Relaxed structures: P-3m1 Pr2O3(0001) on I-42d CuGaSe2(101)

8 cells of Pr2O3(0001) on 3 of CuGaSe2(101), with [1-100] along [11-1]; the film is strained by +1.1% and −1.6% in the plane and +0.5% along its normal. The learned potential PET-MAD placed the film on the substrate, for up to three pairs of terminations. DFT then relaxed up to 6 Å on each side of the interface, with the rest of the substrate held and the rest of the film rigid, and the same atoms of each slab alone.

The interface (30 Cu, 30 Ga, 72 O, 48 Pr and 60 Se atoms), relaxed in r2SCAN+rVV10:
240
Lattice="-2.7971 6.1885 0 -13.9858 -6.1885 0 0 0 56" pbc="T T F"
Se -15.368 -0.883 6.811
Se -9.774 -0.883 6.811
Se -4.179 -0.883 6.811
Se -12.672 -3.274 7.823
Se -9.874 2.914 7.823
Se -4.28 2.914 7.823
Ga -14.379 0.838 8
Ga -8.784 0.838 8
Ga -3.19 0.838 8
Ga -11.201 -1.532 8.596
Ga -5.606 -1.532 8.596
Ga -2.809 4.657 8.596
Se -12.502 0.423 9.375
Se -6.907 0.423 9.375
Se -1.313 0.423 9.375
Cu -13.873 -3.852 9.816
Cu -11.076 2.336 9.816
Cu -5.482 2.336 9.816
Se -15.382 -2.083 10.513
Se -9.787 -2.083 10.513
Se -6.99 4.105 10.513
Cu -14.018 -0.21 11.129
Cu -8.424 -0.21 11.129
Cu -2.829 -0.21 11.129
Se -12.592 -4.522 11.747
Se -9.795 1.666 11.747
Se -4.201 1.666 11.747
Ga -11.189 -2.662 12.388
Ga -8.392 3.527 12.388
Ga -2.797 3.527 12.388
Se -12.609 -0.798 13.012
Se -7.015 -0.798 13.012
Se -4.217 5.39 13.012
Ga -13.986 -5.124 13.636
Ga -11.189 1.065 13.636
Ga -5.594 1.065 13.636
Se -9.79 -3.251 14.279
Se -6.993 2.938 14.279
Se -1.399 2.938 14.279
Cu -13.986 -1.397 14.883
Cu -8.392 -1.397 14.883
Cu -5.594 4.791 14.883
Se -15.363 0.466 15.507
Se -9.768 0.466 15.507
Se -4.174 0.466 15.507
Cu -11.189 -3.859 16.131
Cu -8.392 2.329 16.131
Cu -2.797 2.329 16.131
Se -12.587 -2.006 16.735
Se -6.993 -2.006 16.735
Se -4.196 4.183 16.735
Ga -11.189 -0.133 17.378
Ga -5.594 -0.133 17.378
Ga -2.797 6.055 17.378
Se -12.609 1.73 18.002
Se -7.014 1.73 18.002
Se -1.42 1.73 18.002
Ga -13.986 -2.595 18.626
Ga -8.392 -2.595 18.626
Ga -5.594 3.593 18.626
Se -15.384 -0.722 19.269
Se -9.79 -0.722 19.269
Se -4.196 -0.722 19.269
Cu -13.986 1.131 19.873
Cu -8.392 1.131 19.873
Cu -2.797 1.131 19.873
Se -12.566 -3.194 20.497
Se -9.768 2.994 20.497
Se -4.174 2.994 20.497
Cu -11.189 -1.331 21.121
Cu -5.594 -1.331 21.121
Cu -2.797 4.858 21.121
Se -12.587 0.523 21.725
Se -6.993 0.523 21.725
Se -1.399 0.523 21.725
Ga -13.986 -3.793 22.369
Ga -11.189 2.396 22.369
Ga -5.594 2.396 22.369
Se -15.406 -1.93 22.992
Se -9.812 -1.93 22.992
Se -7.014 4.259 22.992
Ga -13.986 -0.066 23.616
Ga -8.392 -0.066 23.616
Ga -2.797 -0.066 23.616
Se -12.587 -4.382 24.259
Se -9.79 1.806 24.259
Se -4.196 1.806 24.259
Cu -11.189 -2.529 24.864
Cu -8.392 3.66 24.864
Cu -2.797 3.66 24.864
Se -12.566 -0.665 25.487
Se -6.971 -0.665 25.487
Se -4.174 5.523 25.487
Cu -5.6 1.185 26.081
Cu -13.946 -5.022 26.162
Cu -11.104 1.122 26.172
Se -9.751 -3.21 26.666
Se -15.349 -3.129 26.688
Se -6.956 3.061 26.653
Ga -8.412 -1.313 27.337
Ga -2.807 -1.234 27.329
Ga -13.976 -1.248 27.394
Se -4.213 0.633 27.934
Se -15.476 0.549 28.118
Se -9.782 0.548 28.116
Ga -2.831 2.55 28.533
Ga -11.14 -3.807 28.561
Ga -8.254 2.4 28.558
Se -12.343 -1.762 29.127
Se -6.955 -1.967 29.186
Se -4.149 4.497 29.187
Cu -5.871 0.096 29.467
Cu -13.925 -5.974 30.184
Cu -10.778 0.006 30.278
Cu -13.888 -2.704 30.52
Se -7.052 1.792 30.542
Se -1.671 1.988 30.486
Cu -5.928 3.958 30.533
Cu -8.002 -3.522 30.644
Se -12.857 1.643 30.555
O -10.281 -0.657 32.071
O -2.771 6.12 32.147
O -3.663 -1.457 32.203
O -7.212 -3.03 32.356
O -13.67 -2.31 32.428
Pr -12.872 -4.413 33.122
Pr -5.82 -1.254 33.141
Pr -12.428 -0.451 33.139
Pr -2.334 0.276 33.109
Pr -9.049 1.146 33.074
Pr -1.95 4.158 33.052
Pr -9.449 -2.644 33.158
Pr -5.604 2.785 33.348
O -3.362 2.362 33.441
O -6.787 0.825 33.518
O -10.638 -4.585 33.666
O -11.595 -2.133 34.539
O -7.868 3.184 34.529
O -4.367 4.721 34.534
O -14.742 -4.333 34.561
O -14.87 -0.599 34.611
O -10.832 1.101 34.617
O -8.209 -1.295 34.651
O -4.345 0.103 34.677
Pr -13.748 -2.394 36.142
Pr -6.752 0.596 36.067
Pr -13.384 1.43 36.121
Pr -3.218 2.145 36.052
Pr -2.895 6.07 36.149
Pr -3.63 -1.569 36.184
Pr -10.237 -0.834 36.177
Pr -9.908 2.997 36.156
O -5.457 2.47 36.511
O -12.769 -4.439 36.756
O -9.348 -2.95 36.787
O -12.494 -0.556 36.827
O -8.897 0.99 36.811
O -1.999 3.984 36.777
O -5.868 -1.351 36.86
O -2.297 0.229 36.871
O -13.743 -2.431 38.583
O -10.246 -0.884 38.583
O -6.75 0.663 38.583
O -13.393 1.437 38.583
O -3.254 2.21 38.583
O -9.897 2.984 38.583
O -6.4 4.531 38.583
O -2.904 6.078 38.583
Pr -12.813 -4.464 39.237
Pr -9.317 -2.917 39.237
Pr -5.82 -1.37 39.237
Pr -12.464 -0.596 39.237
Pr -2.324 0.178 39.237
Pr -8.967 0.951 39.237
Pr -5.471 2.498 39.237
Pr -1.974 4.045 39.237
O -11.528 -2.679 40.735
O -8.032 -1.132 40.735
O -14.675 -0.358 40.735
O -4.535 0.416 40.735
O -11.179 1.189 40.735
O -1.039 1.963 40.735
O -7.682 2.736 40.735
O -4.186 4.283 40.735
Pr -13.739 -2.44 42.233
Pr -10.243 -0.893 42.233
Pr -6.747 0.654 42.233
Pr -13.39 1.427 42.233
Pr -3.25 2.201 42.233
Pr -9.893 2.975 42.233
Pr -6.397 4.522 42.233
Pr -2.9 6.069 42.233
O -12.81 -4.474 42.889
O -9.314 -2.927 42.889
O -5.818 -1.38 42.889
O -12.461 -0.606 42.889
O -2.321 0.168 42.889
O -8.964 0.941 42.889
O -5.468 2.488 42.889
O -1.971 4.035 42.889
O -13.739 -2.445 44.679
O -10.243 -0.898 44.679
O -6.746 0.65 44.679
O -13.39 1.423 44.679
O -3.25 2.197 44.679
O -9.893 2.97 44.679
O -6.397 4.517 44.679
O -2.9 6.064 44.679
Pr -12.813 -4.482 45.365
Pr -9.317 -2.935 45.365
Pr -5.82 -1.388 45.365
Pr -12.463 -0.614 45.365
Pr -2.324 0.159 45.365
Pr -8.967 0.933 45.365
Pr -5.471 2.48 45.365
Pr -1.974 4.027 45.365
O -11.521 -2.705 46.886
O -8.025 -1.158 46.886
O -14.668 -0.385 46.886
O -4.529 0.389 46.886
O -11.172 1.163 46.886
O -1.032 1.936 46.886
O -7.675 2.71 46.886
O -4.179 4.257 46.886
Pr -13.731 -2.507 48.444
Pr -10.234 -0.96 48.444
Pr -6.738 0.587 48.444
Pr -13.381 1.361 48.444
Pr -3.242 2.134 48.444
Pr -9.885 2.908 48.444
Pr -6.388 4.455 48.444
Pr -2.892 6.002 48.444
O -12.801 -4.547 49.108
O -9.304 -2.999 49.108
O -5.808 -1.452 49.108
O -12.451 -0.679 49.108
O -2.311 0.095 49.108
O -8.954 0.868 49.108
O -5.458 2.415 49.108
O -1.961 3.962 49.108

The strained slab of P-3m1 Pr2O3(0001) alone (72 O and 48 Pr atoms), relaxed in r2SCAN+rVV10:
120
Lattice="-2.7971 6.1885 0 -13.9858 -6.1885 0 0 0 30.24" pbc="T T F"
O -10.612 -4.667 6.87
O -7.116 -3.12 6.875
O -13.759 -2.346 6.879
O -3.62 -1.572 6.87
O -10.263 -0.799 6.875
O -0.123 -0.026 6.87
O -6.767 0.749 6.873
O -3.27 2.296 6.879
Pr -12.83 -4.379 7.521
Pr -9.335 -2.831 7.52
Pr -5.838 -1.282 7.52
Pr -12.481 -0.507 7.52
Pr -2.341 0.262 7.52
Pr -8.985 1.038 7.521
Pr -5.491 2.586 7.52
Pr -1.993 4.133 7.521
O -11.534 -2.646 9.05
O -8.04 -1.094 9.048
O -14.686 -0.316 9.047
O -4.544 0.448 9.049
O -11.189 1.226 9.048
O -7.689 2.772 9.047
O -4.198 4.325 9.047
O -1.046 1.995 9.051
Pr -13.748 -2.422 10.544
Pr -10.251 -0.874 10.544
Pr -6.755 0.673 10.544
Pr -13.398 1.448 10.544
Pr -3.258 2.219 10.543
Pr -9.902 2.994 10.544
Pr -6.405 4.542 10.544
Pr -2.909 6.09 10.544
O -12.818 -4.455 11.206
O -9.321 -2.908 11.205
O -5.826 -1.362 11.205
O -12.469 -0.588 11.203
O -2.329 0.186 11.206
O -8.972 0.959 11.204
O -5.475 2.506 11.203
O -1.979 4.053 11.202
O -13.747 -2.434 12.968
O -10.251 -0.887 12.968
O -6.754 0.66 12.968
O -13.397 1.434 12.968
O -3.258 2.207 12.968
O -9.901 2.981 12.968
O -6.404 4.528 12.968
O -2.908 6.075 12.968
Pr -12.817 -4.467 13.622
Pr -9.321 -2.92 13.622
Pr -5.824 -1.372 13.622
Pr -12.467 -0.599 13.622
Pr -2.328 0.175 13.622
Pr -8.971 0.948 13.622
Pr -5.475 2.495 13.622
Pr -1.978 4.042 13.622
O -11.532 -2.682 15.12
O -8.036 -1.135 15.12
O -14.679 -0.361 15.12
O -4.54 0.413 15.12
O -11.183 1.186 15.12
O -1.043 1.96 15.12
O -7.686 2.733 15.12
O -4.19 4.28 15.12
Pr -13.743 -2.443 16.619
Pr -10.247 -0.896 16.619
Pr -6.751 0.651 16.619
Pr -13.394 1.424 16.619
Pr -3.254 2.198 16.619
Pr -9.897 2.972 16.619
Pr -6.401 4.519 16.619
Pr -2.905 6.066 16.619
O -12.814 -4.477 17.274
O -9.318 -2.93 17.274
O -5.822 -1.382 17.274
O -12.465 -0.609 17.274
O -2.325 0.165 17.274
O -8.968 0.938 17.274
O -5.472 2.485 17.274
O -1.975 4.032 17.274
O -13.743 -2.448 19.064
O -10.247 -0.901 19.064
O -6.75 0.647 19.064
O -13.393 1.42 19.064
O -3.254 2.194 19.064
O -9.897 2.967 19.064
O -6.401 4.514 19.064
O -2.904 6.061 19.064
Pr -12.817 -4.485 19.75
Pr -9.321 -2.938 19.75
Pr -5.824 -1.391 19.75
Pr -12.468 -0.617 19.75
Pr -2.328 0.157 19.75
Pr -8.971 0.93 19.75
Pr -5.475 2.477 19.75
Pr -1.978 4.024 19.75
O -11.526 -2.708 21.271
O -8.029 -1.161 21.271
O -14.672 -0.387 21.271
O -4.533 0.386 21.271
O -11.176 1.16 21.271
O -1.036 1.933 21.271
O -7.679 2.707 21.271
O -4.183 4.254 21.271
Pr -13.735 -2.51 22.829
Pr -10.238 -0.963 22.829
Pr -6.742 0.584 22.829
Pr -13.385 1.358 22.829
Pr -3.246 2.131 22.829
Pr -9.889 2.905 22.829
Pr -6.392 4.452 22.829
Pr -2.896 5.999 22.829
O -12.805 -4.55 23.493
O -9.308 -3.002 23.493
O -5.812 -1.455 23.493
O -12.455 -0.682 23.493
O -2.315 0.092 23.493
O -8.958 0.865 23.493
O -5.462 2.412 23.493
O -1.966 3.96 23.493

The interface (30 Cu, 30 Ga, 72 O, 48 Pr and 60 Se atoms), relaxed in r2SCAN+rVV10:
240
Lattice="-2.7971 6.1885 0 -13.9858 -6.1885 0 0 0 56" pbc="T T F"
Se -12.968 1.667 6.749
Se -7.374 1.667 6.749
Se -1.78 1.667 6.749
Cu -14.066 -5.806 7.44
Cu -11.269 0.382 7.44
Cu -5.675 0.382 7.44
Cu -14.308 -3.24 8.035
Cu -8.714 -3.24 8.035
Cu -5.917 2.949 8.035
Se -15.28 -0.962 8.332
Se -9.686 -0.962 8.332
Se -4.092 -0.962 8.332
Ga -13.901 1.01 8.841
Ga -8.307 1.01 8.841
Ga -2.712 1.01 8.841
Se -12.566 -3.348 9.586
Se -9.768 2.841 9.586
Se -4.174 2.84 9.586
Ga -11.184 -1.436 10.182
Ga -5.59 -1.436 10.182
Ga -2.793 4.752 10.182
Se -12.591 0.419 10.821
Se -6.996 0.419 10.821
Se -1.402 0.419 10.821
Cu -13.991 -3.923 11.424
Cu -11.194 2.265 11.424
Cu -5.6 2.265 11.424
Se -15.363 -2.063 12.048
Se -9.768 -2.063 12.048
Se -6.971 4.126 12.048
Cu -13.986 -0.2 12.672
Cu -8.392 -0.199 12.672
Cu -2.797 -0.199 12.672
Se -12.587 -4.535 13.276
Se -9.79 1.654 13.276
Se -4.196 1.654 13.276
Ga -11.189 -2.662 13.919
Ga -8.392 3.527 13.919
Ga -2.797 3.527 13.919
Se -12.609 -0.798 14.543
Se -7.015 -0.798 14.543
Se -4.217 5.39 14.543
Ga -13.986 -5.124 15.167
Ga -11.189 1.065 15.167
Ga -5.594 1.065 15.167
Se -9.79 -3.251 15.81
Se -6.993 2.938 15.81
Se -1.399 2.938 15.81
Cu -13.986 -1.397 16.414
Cu -8.392 -1.397 16.414
Cu -5.594 4.791 16.414
Se -15.363 0.466 17.038
Se -9.768 0.466 17.038
Se -4.174 0.466 17.038
Cu -11.189 -3.859 17.662
Cu -8.392 2.329 17.662
Cu -2.797 2.329 17.662
Se -12.587 -2.006 18.266
Se -6.993 -2.006 18.266
Se -4.196 4.183 18.266
Ga -11.189 -0.133 18.91
Ga -5.594 -0.133 18.91
Ga -2.797 6.055 18.91
Se -12.609 1.73 19.533
Se -7.014 1.73 19.533
Se -1.42 1.73 19.533
Ga -13.986 -2.595 20.157
Ga -8.392 -2.595 20.157
Ga -5.594 3.593 20.157
Se -15.384 -0.722 20.8
Se -9.79 -0.722 20.8
Se -4.196 -0.722 20.8
Cu -13.986 1.131 21.405
Cu -8.392 1.131 21.405
Cu -2.797 1.131 21.405
Se -12.566 -3.194 22.028
Se -9.768 2.994 22.028
Se -4.174 2.994 22.028
Cu -11.189 -1.331 22.652
Cu -5.594 -1.331 22.652
Cu -2.797 4.858 22.652
Se -12.587 0.523 23.257
Se -6.993 0.523 23.257
Se -1.399 0.523 23.257
Ga -13.986 -3.793 23.9
Ga -11.189 2.396 23.9
Ga -5.594 2.396 23.9
Se -15.406 -1.93 24.523
Se -9.812 -1.93 24.523
Se -7.014 4.259 24.523
Ga -13.986 -0.066 25.147
Ga -8.392 -0.066 25.147
Ga -2.797 -0.066 25.147
Se -12.606 -4.407 25.812
Se -9.788 1.802 25.783
Se -4.179 1.811 25.796
Cu -11.191 -2.572 26.385
Cu -8.403 3.655 26.415
Cu -2.768 3.658 26.442
Se -12.525 -0.679 26.979
Se -6.957 -0.624 26.998
Se -4.167 5.548 27.012
Cu -5.482 1.145 27.699
Cu -11.139 1.185 27.677
Cu -13.878 -5.049 27.776
Se -6.848 3.099 28.135
Se -9.765 -3.166 28.228
Se -1.389 2.981 28.292
Ga -13.946 -1.321 28.833
Ga -8.461 -1.209 28.784
Ga -2.883 -1.026 28.856
Ga -8.754 2.589 29.356
Se -15.274 0.498 29.617
Se -9.872 0.559 29.616
Se -4.31 0.673 29.729
Ga -11.01 -3.852 30.21
Ga -2.908 2.636 30.167
Se -12.52 -1.981 30.648
Se -7.036 -1.913 30.591
Se -4.281 4.549 30.642
O -10.302 -4.114 31.921
O -2.366 2.581 31.924
O -6.555 1.371 32.283
O -13.663 -5.717 32.583
O -9.944 -0.332 32.632
Pr -15.66 -1.581 33.083
Pr -12.15 0.077 33.117
Pr -9.025 -2.331 33.195
Pr -5.612 -0.552 33.198
Pr -1.843 0.678 33.189
Pr -5.27 3.039 33.234
Pr -12.509 -3.879 33.298
Pr -8.621 1.491 33.267
O -3.387 -1.029 33.428
O -6.73 -2.549 33.557
O -13.447 -1.752 33.692
O -3.524 4.589 34.53
O -14.379 0.635 34.643
O -4.376 1.297 34.584
O -11.113 1.572 34.61
O -14.804 -3.977 34.684
O -10.859 -2.366 34.678
O -7.749 -0.252 34.653
O -7.115 2.939 34.803
Pr -6.712 -2.729 36.117
Pr -3.248 -1.247 36.132
Pr -13.707 -5.791 36.212
Pr -10.223 -4.243 36.22
Pr -13.379 -1.945 36.165
Pr -9.883 -0.408 36.211
Pr -2.881 2.68 36.191
Pr -6.402 1.201 36.25
O -5.429 -0.919 36.733
O -8.879 -2.392 36.849
O -15.561 -1.652 36.822
O -12.105 -0.161 36.838
O -1.98 0.585 36.793
O -12.491 -3.939 36.88
O -8.673 1.456 36.877
O -5.068 3.033 36.919
O -13.723 -5.821 38.633
O -10.226 -4.274 38.633
O -6.73 -2.727 38.633
O -13.373 -1.954 38.633
O -3.234 -1.18 38.633
O -9.877 -0.406 38.633
O -6.38 1.141 38.633
O -2.884 2.688 38.633
Pr -12.444 -3.986 39.287
Pr -8.947 -2.439 39.287
Pr -15.59 -1.666 39.287
Pr -5.451 -0.892 39.287
Pr -12.094 -0.118 39.287
Pr -1.954 0.655 39.287
Pr -8.597 1.429 39.287
Pr -5.101 2.976 39.287
O -14.655 -3.748 40.785
O -11.159 -2.201 40.785
O -7.662 -0.654 40.785
O -14.306 0.12 40.785
O -4.166 0.893 40.785
O -10.809 1.667 40.785
O -7.313 3.214 40.785
O -3.816 4.761 40.785
Pr -13.72 -5.83 42.284
Pr -10.223 -4.283 42.284
Pr -6.727 -2.736 42.284
Pr -13.37 -1.963 42.284
Pr -3.23 -1.189 42.284
Pr -9.873 -0.416 42.284
Pr -6.377 1.132 42.284
Pr -2.881 2.679 42.284
O -12.441 -3.996 42.939
O -8.944 -2.449 42.939
O -15.588 -1.675 42.939
O -5.448 -0.902 42.939
O -12.091 -0.128 42.939
O -1.951 0.645 42.939
O -8.595 1.419 42.939
O -5.098 2.966 42.939
O -13.719 -5.835 44.729
O -10.223 -4.288 44.729
O -6.726 -2.741 44.729
O -13.37 -1.967 44.729
O -3.23 -1.194 44.729
O -9.873 -0.42 44.729
O -6.377 1.127 44.729
O -2.88 2.674 44.729
Pr -12.443 -4.004 45.415
Pr -8.947 -2.457 45.415
Pr -15.59 -1.684 45.415
Pr -5.451 -0.91 45.415
Pr -12.094 -0.136 45.415
Pr -1.954 0.637 45.415
Pr -8.597 1.411 45.415
Pr -5.101 2.958 45.415
O -14.648 -3.775 46.937
O -11.152 -2.228 46.937
O -7.655 -0.68 46.937
O -14.299 0.093 46.937
O -4.159 0.867 46.937
O -10.802 1.64 46.937
O -7.306 3.187 46.937
O -3.809 4.734 46.937
Pr -13.711 -5.897 48.494
Pr -10.214 -4.35 48.494
Pr -6.718 -2.803 48.494
Pr -13.361 -2.03 48.494
Pr -3.221 -1.256 48.494
Pr -9.865 -0.482 48.494
Pr -6.368 1.065 48.494
Pr -2.872 2.612 48.494
O -12.431 -4.069 49.158
O -8.934 -2.522 49.158
O -15.578 -1.748 49.158
O -5.438 -0.975 49.158
O -12.081 -0.201 49.158
O -1.942 0.572 49.158
O -8.585 1.346 49.158
O -5.088 2.893 49.158
